Relaxed structures from a DFT study of HBr adsorbed on Si-terminated Mo5Si3(110)

They can include metastable forms and reference structures, such as a clean host or a free molecule. Learned potentials proposed many of the starting structures, and made any amorphous part.

A slab (BrHMo30Si24), relaxed in rev-vdW-DF2 with the first 21 atoms held:
56
Lattice="10.0396 0 0 -0.743 10.012 0 0 0 22.5" pbc="T T F"
Si 9.141 0.834 6
Si 7.344 2.503 6
Si 5.547 4.172 6
Si 3.75 5.84 6
Si 1.953 7.509 6
Si 0.156 9.178 6
Mo 6.842 0.161 7.01
Mo 1.4 1.508 7.01
Mo 3.248 3.498 7.01
Mo 7.846 4.845 7.01
Mo -0.346 6.835 7.01
Mo 4.251 8.183 7.01
Si 4.121 0.834 7.129
Si 0.527 4.172 7.129
Si 6.973 7.509 7.129
Mo 8.93 2.409 8.058
Mo 5.758 2.597 8.058
Mo 5.335 5.746 8.058
Mo 2.164 5.935 8.058
Mo 1.741 9.083 8.058
Mo 8.61 9.272 8.058
Mo 5.007 0.012 9.414
Si 0.78 0.838 9.385
Si 7.465 0.839 9.376
Mo 3.233 1.659 9.44
Si 3.87 4.165 9.385
Si 7.222 4.17 9.377
Mo -0.36 4.996 9.414
Mo 7.854 6.691 9.431
Si 0.281 7.507 9.377
Si 3.621 7.512 9.376
Mo 6.09 8.329 9.431
Mo 1.411 3.351 9.451
Mo 8.956 2.41 10.733
Mo 5.737 2.599 10.734
Mo 5.345 5.761 10.724
Mo 2.165 5.908 10.733
Mo 1.738 9.105 10.734
Mo 8.595 9.261 10.724
Mo 6.835 0.155 11.723
Mo 7.848 4.851 11.725
Mo -0.351 6.832 11.725
Mo 4.257 8.19 11.723
Si 4.164 0.794 11.773
Mo 1.395 1.51 11.823
Mo 3.246 3.503 11.823
Si 0.477 4.218 11.796
Si 6.973 7.508 11.852
Si 7.347 2.505 12.743
Si 1.951 7.506 12.743
Si 9.109 0.806 12.776
Si 5.571 4.199 12.78
Si 3.775 5.874 12.776
Si 0.13 9.152 12.78
Br 2.224 2.596 14.203
H 3.225 1.666 14.795

A slab (BrHMo30Si24), relaxed in rev-vdW-DF2 with the first 21 atoms held:
56
Lattice="10.0396 0 0 -0.743 10.012 0 0 0 22.5" pbc="T T F"
Si 9.141 0.834 6
Si 7.344 2.503 6
Si 5.547 4.172 6
Si 3.75 5.84 6
Si 1.953 7.509 6
Si 0.156 9.178 6
Mo 6.842 0.161 7.01
Mo 1.4 1.508 7.01
Mo 3.248 3.498 7.01
Mo 7.846 4.845 7.01
Mo -0.346 6.835 7.01
Mo 4.251 8.183 7.01
Si 4.121 0.834 7.129
Si 0.527 4.172 7.129
Si 6.973 7.509 7.129
Mo 8.93 2.409 8.058
Mo 5.758 2.597 8.058
Mo 5.335 5.746 8.058
Mo 2.164 5.935 8.058
Mo 1.741 9.083 8.058
Mo 8.61 9.272 8.058
Mo 5.001 0.01 9.436
Si 0.78 0.832 9.377
Si 7.465 0.832 9.365
Mo 3.236 1.652 9.424
Mo 1.407 3.352 9.432
Si 3.87 4.176 9.373
Si 7.217 4.176 9.377
Mo -0.356 4.989 9.432
Mo 7.854 6.687 9.424
Si 0.284 7.506 9.373
Si 3.634 7.518 9.398
Mo 6.085 8.325 9.436
Mo 8.946 2.426 10.726
Mo 5.733 2.584 10.716
Mo 5.331 5.775 10.739
Mo 2.149 5.918 10.718
Mo 1.77 9.081 10.739
Mo 8.598 9.246 10.716
Mo 6.873 0.194 11.703
Mo 1.391 1.493 11.735
Mo 3.235 3.471 11.72
Mo 7.832 4.835 11.735
Mo -0.372 6.821 11.72
Si 4.107 0.843 11.815
Si 6.982 7.495 11.815
Si 0.523 4.167 11.85
Mo 4.24 8.171 11.876
Si 5.536 4.171 12.749
Si 0.156 9.167 12.749
Si 9.139 0.817 12.758
Si 7.327 2.499 12.758
Si 3.703 5.784 12.771
Si 1.899 7.458 12.771
H 5.709 9.772 14.346
Br 4.724 8.694 14.607

A slab (BrHMo30Si24), relaxed in rev-vdW-DF2 with the first 21 atoms held:
56
Lattice="10.0396 0 0 -0.743 10.012 0 0 0 22.5" pbc="T T F"
Si 9.141 0.834 6
Si 7.344 2.503 6
Si 5.547 4.172 6
Si 3.75 5.84 6
Si 1.953 7.509 6
Si 0.156 9.178 6
Mo 6.842 0.161 7.01
Mo 1.4 1.508 7.01
Mo 3.248 3.498 7.01
Mo 7.846 4.845 7.01
Mo -0.346 6.835 7.01
Mo 4.251 8.183 7.01
Si 4.121 0.834 7.129
Si 0.527 4.172 7.129
Si 6.973 7.509 7.129
Mo 8.93 2.409 8.058
Mo 5.758 2.597 8.058
Mo 5.335 5.746 8.058
Mo 2.164 5.935 8.058
Mo 1.741 9.083 8.058
Mo 8.61 9.272 8.058
Mo 5.002 0.016 9.433
Si 0.776 0.834 9.38
Si 7.465 0.831 9.387
Mo 3.239 1.653 9.423
Mo 1.407 3.354 9.431
Si 3.874 4.17 9.38
Si 7.22 4.173 9.38
Mo -0.353 4.989 9.431
Mo 7.854 6.69 9.424
Si 0.277 7.509 9.38
Si 3.629 7.512 9.387
Mo 6.091 8.327 9.433
Mo 8.948 2.429 10.72
Mo 5.747 2.578 10.729
Mo 5.346 5.765 10.729
Mo 2.145 5.914 10.72
Mo 1.759 9.096 10.729
Mo 8.591 9.259 10.729
Mo 1.403 1.513 11.737
Mo 3.243 3.495 11.737
Mo 7.85 4.849 11.737
Mo -0.349 6.83 11.737
Mo 6.818 0.135 11.762
Si 4.095 0.859 11.825
Si 6.998 7.485 11.825
Mo 4.276 8.209 11.762
Si 0.527 4.171 11.853
Si 9.141 0.84 12.748
Si 7.349 2.503 12.748
Si 3.744 5.84 12.748
Si 1.953 7.503 12.748
Si 5.547 4.172 12.755
Si 0.155 9.178 12.755
H 5.173 9.181 13.698
Br 5.172 9.188 15.257

A slab (BrHMo30Si24), relaxed in rev-vdW-DF2 with the first 21 atoms held:
56
Lattice="10.0396 0 0 -0.743 10.012 0 0 0 22.5" pbc="T T F"
Si 9.141 0.834 6
Si 7.344 2.503 6
Si 5.547 4.172 6
Si 3.75 5.84 6
Si 1.953 7.509 6
Si 0.156 9.178 6
Mo 6.842 0.161 7.01
Mo 1.4 1.508 7.01
Mo 3.248 3.498 7.01
Mo 7.846 4.845 7.01
Mo -0.346 6.835 7.01
Mo 4.251 8.183 7.01
Si 4.121 0.834 7.129
Si 0.527 4.172 7.129
Si 6.973 7.509 7.129
Mo 8.93 2.409 8.058
Mo 5.758 2.597 8.058
Mo 5.335 5.746 8.058
Mo 2.164 5.935 8.058
Mo 1.741 9.083 8.058
Mo 8.61 9.272 8.058
Mo 5.002 0.017 9.431
Si 0.774 0.836 9.38
Si 7.468 0.832 9.38
Mo 3.241 1.652 9.431
Mo 1.409 3.353 9.424
Si 3.872 4.172 9.38
Si 7.223 4.175 9.386
Mo -0.354 4.99 9.433
Mo 7.854 6.691 9.433
Si 0.277 7.506 9.386
Si 3.628 7.509 9.38
Mo 6.09 8.328 9.424
Mo 8.941 2.427 10.729
Mo 5.739 2.577 10.72
Mo 5.353 5.758 10.729
Mo 2.146 5.922 10.729
Mo 1.76 9.104 10.72
Mo 8.598 9.253 10.729
Mo 6.837 0.157 11.737
Mo 1.405 1.511 11.737
Mo 3.245 3.493 11.737
Mo 4.254 8.188 11.737
Si 0.553 4.147 11.825
Mo 7.869 4.871 11.762
Mo -0.37 6.81 11.762
Si 6.947 7.533 11.826
Si 4.121 0.834 11.853
Si 7.338 2.503 12.748
Si 5.547 4.166 12.748
Si 1.953 7.515 12.748
Si 0.161 9.178 12.748
Si 9.141 0.834 12.756
Si 3.75 5.84 12.755
H 8.771 5.838 13.703
Br 8.767 5.834 15.259

A slab (BrHMo30Si24), relaxed in rev-vdW-DF2 with the first 21 atoms held:
56
Lattice="10.0396 0 0 -0.743 10.012 0 0 0 22.5" pbc="T T F"
Si 9.141 0.834 6
Si 7.344 2.503 6
Si 5.547 4.172 6
Si 3.75 5.84 6
Si 1.953 7.509 6
Si 0.156 9.178 6
Mo 6.842 0.161 7.01
Mo 1.4 1.508 7.01
Mo 3.248 3.498 7.01
Mo 7.846 4.845 7.01
Mo -0.346 6.835 7.01
Mo 4.251 8.183 7.01
Si 4.121 0.834 7.129
Si 0.527 4.172 7.129
Si 6.973 7.509 7.129
Mo 8.93 2.409 8.058
Mo 5.758 2.597 8.058
Mo 5.335 5.746 8.058
Mo 2.164 5.935 8.058
Mo 1.741 9.083 8.058
Mo 8.61 9.272 8.058
Mo 5.007 0.018 9.437
Si 0.771 0.836 9.373
Si 7.459 0.824 9.4
Mo 3.241 1.656 9.422
Mo 1.411 3.354 9.432
Si 3.879 4.166 9.377
Si 7.222 4.168 9.373
Mo -0.353 4.993 9.431
Mo 7.857 6.692 9.422
Si 0.273 7.514 9.376
Si 3.629 7.512 9.368
Mo 6.093 8.332 9.437
Mo 8.949 2.429 10.712
Mo 5.765 2.569 10.742
Mo 5.358 5.761 10.718
Mo 2.147 5.917 10.718
Mo 1.754 9.107 10.718
Mo 8.581 9.276 10.742
Mo 1.427 1.522 11.719
Mo 3.265 3.509 11.735
Mo 7.858 4.874 11.718
Mo -0.337 6.852 11.734
Mo 4.225 8.155 11.709
Si 4.109 0.85 11.816
Si 6.988 7.498 11.816
Mo 6.849 0.168 11.879
Si 0.532 4.177 11.852
Si 9.195 0.895 12.772
Si 7.401 2.562 12.772
Si 5.56 4.174 12.751
Si 3.76 5.845 12.754
Si 1.956 7.519 12.754
Si 0.156 9.19 12.751
Br 5.573 9.608 14.537
H 7.174 0.533 15.288
